Relaxed structures: P63/mmc BN(0001) on P-62m CaAgAs(10-10)

6 cells of BN(0001) on 1 of CaAgAs(10-10), with [1-100] along [0001]; the film is strained by −1.6% and −4.3% in the plane and −1.7% along its normal. The learned potential PET-MAD placed the film on the substrate, for up to three pairs of terminations. DFT then relaxed up to 6 Å on each side of the interface, with the rest of the substrate held and the rest of the film rigid, and the same atoms of each slab alone.

The interface (12 Ag, 12 As, 36 B, 12 Ca and 36 N atoms), relaxed in r2SCAN+rVV10:
108
Lattice="4.2642 0 0 0 7.1804 0 0 0 56" pbc="T T F"
Ag 2.128 1.228 6.722
As 2.134 3.754 6.951
Ca 0.002 5.638 7.318
Ca 4.261 2.271 8.549
As 2.131 7.157 8.993
Ag 2.128 4.495 9.546
Ag 2.133 1.818 11.072
As 4.264 3.613 11.127
Ca 4.263 6.577 11.052
Ag 2.132 4.486 12.602
As 2.132 0 13.123
Ca 0 2.104 13.623
Ca 0 5.695 14.695
As 2.132 3.59 15.196
Ag 2.132 0.896 15.717
As 0 0 17.268
Ca 0 2.971 17.268
Ag 2.132 5.388 17.268
Ag 2.132 0.896 18.82
As 2.132 3.59 19.341
Ca 0 5.695 19.842
Ca 0 2.104 20.913
As 2.132 0 21.414
Ag 2.132 4.486 21.935
Ag 2.132 1.798 23.487
As 0 3.59 23.487
Ca 0 6.562 23.487
Ag 2.132 4.486 25.039
As 2.127 7.176 25.518
Ca 4.256 2.071 26.061
Ca 4.256 5.719 27.116
As 2.117 3.565 27.701
Ag 2.121 0.913 28.125
Ag 2.125 5.617 29.442
Ca 4.242 2.923 29.629
As 4.253 0.042 29.659
N 0.069 3.156 32.319
B 1.493 3.164 32.485
N 2.203 1.957 32.649
N 2.203 4.385 32.553
B 3.623 4.38 32.595
B 3.623 1.951 32.674
B 1.487 5.562 32.9
B 1.484 0.78 32.986
N 0.07 5.537 32.972
N 0.07 0.811 33.113
B 3.62 6.76 33.106
N 2.203 6.753 33.163
N 3.598 3.243 35.84
B 2.182 3.247 35.926
B 0.048 4.452 36.02
N 1.465 4.461 35.979
B 0.047 2.046 36.087
N 1.464 2.041 36.067
B 2.18 0.86 36.349
B 2.179 5.64 36.279
N 3.596 5.629 36.315
N 3.596 0.873 36.401
B 0.049 6.838 36.447
N 1.463 6.834 36.502
N 2.241 0.855 39.544
B 3.652 0.855 39.546
N 0.109 2.052 39.544
B 1.52 2.052 39.546
N 2.241 3.248 39.544
B 3.652 3.249 39.546
N 0.109 4.445 39.544
B 1.52 4.446 39.546
N 2.241 5.642 39.544
B 3.652 5.642 39.546
N 0.109 6.839 39.544
B 1.52 6.839 39.546
B 2.238 0.856 42.725
N 3.649 0.856 42.724
B 0.106 2.053 42.725
N 1.517 2.052 42.724
B 2.238 3.249 42.725
N 3.649 3.249 42.724
B 0.106 4.446 42.725
N 1.517 4.446 42.724
B 2.238 5.643 42.725
N 3.649 5.643 42.724
B 0.106 6.84 42.725
N 1.517 6.839 42.724
N 2.244 0.833 45.989
B 3.655 0.833 45.988
N 0.111 2.029 45.989
B 1.522 2.029 45.988
N 2.244 3.226 45.989
B 3.655 3.226 45.988
N 0.111 4.423 45.989
B 1.522 4.423 45.988
N 2.244 5.62 45.989
B 3.655 5.619 45.988
N 0.111 6.816 45.989
B 1.522 6.816 45.988
B 2.227 0.853 49.271
N 3.638 0.853 49.268
N 1.506 2.05 49.268
B 0.095 2.05 49.271
B 2.227 3.247 49.271
N 3.638 3.247 49.268
B 0.095 4.444 49.271
N 1.506 4.444 49.268
B 2.227 5.64 49.271
N 3.638 5.64 49.268
B 0.095 6.837 49.271
N 1.506 6.837 49.268

The strained slab of P63/mmc BN(0001) alone (36 B and 36 N atoms), relaxed in r2SCAN+rVV10:
72
Lattice="4.2642 0 0 0 7.1804 0 0 0 30.24" pbc="T T F"
N 4.26 3.007 6.693
B 1.411 3.009 6.768
N 2.129 4.223 6.849
N 2.129 1.797 6.885
B 3.546 1.81 6.926
B 3.546 4.21 6.895
B 1.414 0.624 7.203
N 4.26 0.635 7.249
B 1.414 5.396 7.174
N 4.26 5.388 7.204
B 3.545 6.599 7.328
N 2.128 6.597 7.4
N 3.61 3.242 10.143
B 2.195 3.244 10.214
N 1.477 2.037 10.322
B 0.061 4.446 10.322
N 1.478 4.455 10.287
B 0.06 2.043 10.354
B 2.193 0.856 10.6
N 3.608 0.866 10.644
B 2.193 5.635 10.568
N 3.609 5.625 10.602
B 0.062 6.834 10.711
N 1.476 6.833 10.767
N 2.221 0.857 13.811
B 3.632 0.857 13.813
N 0.089 2.054 13.811
B 1.5 2.054 13.813
N 2.221 3.25 13.811
B 3.632 3.251 13.813
N 0.089 4.447 13.811
B 1.5 4.448 13.813
N 2.221 5.644 13.811
B 3.632 5.644 13.813
N 0.089 6.841 13.811
B 1.5 6.841 13.813
B 2.218 0.858 16.992
N 3.629 0.858 16.991
B 0.086 2.055 16.992
N 1.497 2.054 16.991
B 2.218 3.251 16.992
N 3.629 3.251 16.991
B 0.086 4.448 16.992
N 1.497 4.448 16.991
B 2.218 5.645 16.992
N 3.629 5.645 16.991
B 0.086 6.842 16.992
N 1.497 6.841 16.991
N 2.223 0.835 20.256
B 3.634 0.835 20.255
N 0.091 2.031 20.256
B 1.502 2.031 20.255
N 2.223 3.228 20.256
B 3.634 3.228 20.255
N 0.091 4.425 20.256
B 1.502 4.425 20.255
N 2.223 5.622 20.256
B 3.634 5.621 20.255
N 0.091 6.818 20.256
B 1.502 6.818 20.255
B 2.207 0.855 23.538
N 3.618 0.855 23.535
B 0.075 2.052 23.538
N 1.486 2.052 23.535
B 2.207 3.249 23.538
N 3.618 3.249 23.535
B 0.075 4.446 23.538
N 1.486 4.446 23.535
B 2.207 5.642 23.538
N 3.618 5.642 23.535
B 0.075 6.839 23.538
N 1.486 6.839 23.535

The interface (12 Ag, 12 As, 36 B, 12 Ca and 36 N atoms), relaxed in r2SCAN+rVV10:
108
Lattice="4.2642 0 0 0 7.1804 0 0 0 56" pbc="T T F"
As 0.001 0.005 6.844
Ca 4.263 2.899 6.932
Ag 2.132 5.588 7.101
Ag 2.127 0.902 8.393
As 2.132 3.571 8.846
Ca 4.263 5.732 9.446
Ca 4.263 2.072 10.489
As 2.131 7.178 11.01
Ag 2.132 4.486 11.498
Ag 2.132 1.798 13.05
As 0 3.59 13.05
Ca 0 6.562 13.05
Ag 2.132 4.486 14.601
As 2.132 0 15.123
Ca 0 2.104 15.623
Ca 0 5.695 16.695
As 2.132 3.59 17.195
Ag 2.132 0.896 17.716
As 0 0 19.268
Ca 0 2.971 19.268
Ag 2.132 5.388 19.268
Ag 2.132 0.896 20.82
As 2.132 3.59 21.341
Ca 0 5.695 21.841
Ca 0 2.104 22.913
As 2.132 0 23.414
Ag 2.132 4.486 23.935
As 0.001 3.613 25.428
Ag 2.133 1.813 25.456
Ca 0 6.566 25.489
Ag 2.133 4.492 27.02
As 2.132 7.156 27.552
Ca 0.002 2.24 27.985
Ca 0.001 5.612 29.239
As 2.136 3.679 29.571
Ag 2.134 1.122 29.849
N 0.041 6.352 32.245
N 2.174 0.425 32.307
B 3.6 0.41 32.381
B 1.462 6.372 32.409
N 0.042 1.591 32.692
B 1.462 1.612 32.67
B 3.59 5.189 32.684
N 2.174 5.217 32.788
B 3.589 2.792 32.94
N 2.175 2.777 33.042
N 0.043 4.014 33.012
B 1.462 4.002 32.963
B 0.063 0.448 35.833
N 1.479 0.46 35.761
B 2.194 6.423 35.843
N 3.611 6.411 35.771
B 2.193 1.644 36.053
N 3.61 1.639 36.065
B 0.061 5.23 36.074
N 1.478 5.237 36.098
B 0.063 2.833 36.289
N 1.478 2.824 36.343
B 2.194 4.039 36.301
N 3.609 4.047 36.353
N 0.119 0.448 39.425
B 1.53 0.449 39.426
N 2.251 1.645 39.425
B 3.662 1.645 39.426
N 0.119 2.841 39.425
B 1.53 2.842 39.426
N 2.251 4.038 39.425
B 3.662 4.039 39.426
N 0.119 5.235 39.425
B 1.53 5.235 39.426
N 2.251 6.432 39.425
B 3.662 6.432 39.426
B 0.116 0.449 42.606
N 1.527 0.449 42.605
B 2.248 1.646 42.606
N 3.659 1.645 42.605
B 0.116 2.842 42.606
N 1.527 2.842 42.605
B 2.248 4.039 42.606
N 3.659 4.039 42.605
B 0.116 5.236 42.606
N 1.527 5.236 42.605
B 2.248 6.433 42.606
N 3.659 6.432 42.605
N 0.121 0.426 45.87
B 1.532 0.426 45.869
N 2.253 1.622 45.87
B 3.664 1.622 45.869
N 0.121 2.819 45.87
B 1.532 2.819 45.869
N 2.253 4.016 45.87
B 3.664 4.016 45.869
N 0.121 5.213 45.87
B 1.532 5.213 45.869
N 2.253 6.409 45.87
B 3.664 6.409 45.869
N 1.516 0.446 49.148
N 3.648 1.643 49.148
N 1.516 2.84 49.148
N 3.648 4.037 49.148
N 1.516 5.233 49.148
N 3.648 6.43 49.148
B 0.105 0.447 49.152
B 2.237 1.643 49.152
B 0.105 2.84 49.152
B 2.237 4.037 49.152
B 0.105 5.233 49.152
B 2.237 6.43 49.152

The interface (12 Ag, 12 As, 36 B, 12 Ca and 36 N atoms), relaxed in r2SCAN+rVV10:
108
Lattice="4.2642 0 0 0 7.1804 0 0 0 56" pbc="T T F"
Ca 4.262 1.94 6.574
As 2.13 0.12 6.963
Ag 2.128 4.766 7.702
As 4.262 3.612 8.992
Ca 4.262 6.623 8.997
Ag 2.131 1.835 9.07
Ag 2.132 4.492 10.612
As 2.131 0.01 11.132
Ca 0 2.104 11.6
Ca 0 5.695 12.672
As 2.132 3.59 13.172
Ag 2.132 0.896 13.693
As 0 0 15.245
Ca 0 2.971 15.245
Ag 2.132 5.388 15.245
Ag 2.132 0.896 16.797
As 2.132 3.59 17.318
Ca 0 5.695 17.818
Ca 0 2.104 18.89
As 2.132 0 19.391
Ag 2.132 4.486 19.912
Ag 2.132 1.798 21.463
As 0 3.59 21.463
Ca 0 6.562 21.463
Ag 2.132 4.486 23.015
As 2.132 0 23.536
Ca 0 2.104 24.037
Ca 0.001 5.674 25.117
As 2.134 3.576 25.593
Ag 2.133 0.862 26.09
Ca 0.006 2.972 27.714
Ag 2.133 5.381 27.665
As 0.004 7.157 27.731
Ag 2.135 1.102 29.016
As 2.145 3.642 29.739
Ca 0.01 5.473 30.134
N 3.059 6.882 32.548
B 0.209 6.901 32.703
N 0.928 0.924 32.789
B 2.346 0.921 32.776
N 0.918 5.67 32.756
B 2.345 5.676 32.816
B 0.211 2.105 33.097
N 3.058 2.087 33.127
B 0.209 4.5 33.156
N 3.057 4.528 33.229
B 2.34 3.299 33.255
N 0.925 3.3 33.362
N 2.329 7.036 36.003
B 0.914 7.036 36.085
N 0.196 1.065 36.188
B 3.043 1.058 36.214
N 0.197 5.824 36.17
B 3.043 5.833 36.212
B 0.912 2.246 36.474
N 2.328 2.235 36.511
B 0.912 4.646 36.473
N 2.328 4.659 36.522
B 3.045 3.447 36.607
N 0.195 3.447 36.664
B 0.26 1.058 39.704
N 3.114 1.058 39.703
N 0.982 2.255 39.703
B 2.393 2.255 39.704
B 0.26 3.452 39.704
N 3.114 3.451 39.703
N 0.982 4.648 39.703
B 2.393 4.649 39.704
B 0.26 5.845 39.704
N 3.114 5.845 39.703
N 0.982 7.042 39.703
B 2.393 7.042 39.704
N 0.258 1.059 42.883
B 3.111 1.059 42.884
B 0.979 2.256 42.884
N 2.39 2.256 42.883
N 0.258 3.452 42.883
B 3.111 3.453 42.884
B 0.979 4.649 42.884
N 2.39 4.649 42.883
N 0.258 5.846 42.883
B 3.111 5.846 42.884
B 0.979 7.043 42.884
N 2.39 7.042 42.883
B 0.263 1.036 46.147
N 3.116 1.036 46.148
N 0.984 2.232 46.148
B 2.395 2.232 46.147
B 0.263 3.429 46.147
N 3.116 3.429 46.148
N 0.984 4.626 46.148
B 2.395 4.626 46.147
B 0.263 5.822 46.147
N 3.116 5.823 46.148
N 0.984 7.019 46.148
B 2.395 7.019 46.147
N 0.247 1.056 49.426
B 3.1 1.056 49.43
B 0.968 2.253 49.43
N 2.379 2.253 49.426
N 0.247 3.45 49.426
B 3.1 3.45 49.43
B 0.968 4.647 49.43
N 2.379 4.647 49.426
N 0.247 5.843 49.426
B 3.1 5.843 49.43
B 0.968 7.04 49.43
N 2.379 7.04 49.426
